Relaxed structures: Ca2NH

One point defect at a time was put into Ca2NH: N vacancy; H vacancy. The perfect cell has 36 atoms. Its lattice was held, and the atoms relaxed.

A neutral N vacancy in Ca2NH (P-3m1), 36-atom cell, relaxed in PBEsol (Quantum ESPRESSO):
{"group": "R-3m", "cell": {"a": 10.382, "c": 18.218}, "sites": [["Ca", "18h", 0.1003, 0.5502, 0.5933], ["Ca", "18h", 0.1107, 0.5553, 0.2625], ["Ca", "18h", 0.1109, 0.2218, 0.2631], ["H", "3b", 0, 0, 0.5], ["H", "6c", 0, 0, 0.1607], ["H", "18g", 0, 0.3368, 0.5], ["N", "6c", 0, 0, 0.3329], ["N", "18f", 0, 0.3305, 0]]}

A neutral H vacancy in Ca2NH (P-3m1), 36-atom cell, spin-polarized, relaxed in PBEsol (Quantum ESPRESSO):
{"group": "R-3m", "cell": {"a": 10.382, "c": 18.218}, "sites": [["Ca", "18h", 0.1078, 0.5539, 0.7642], ["Ca", "18h", 0.1106, 0.5553, 0.4303], ["Ca", "18h", 0.1109, 0.2219, 0.4298], ["H", "6c", 0, 0, 0.3324], ["H", "18f", 0, 0.3376, 0], ["N", "3b", 0, 0, 0.5], ["N", "6c", 0, 0, 0.1645], ["N", "18g", 0, 0.3329, 0.5]]}
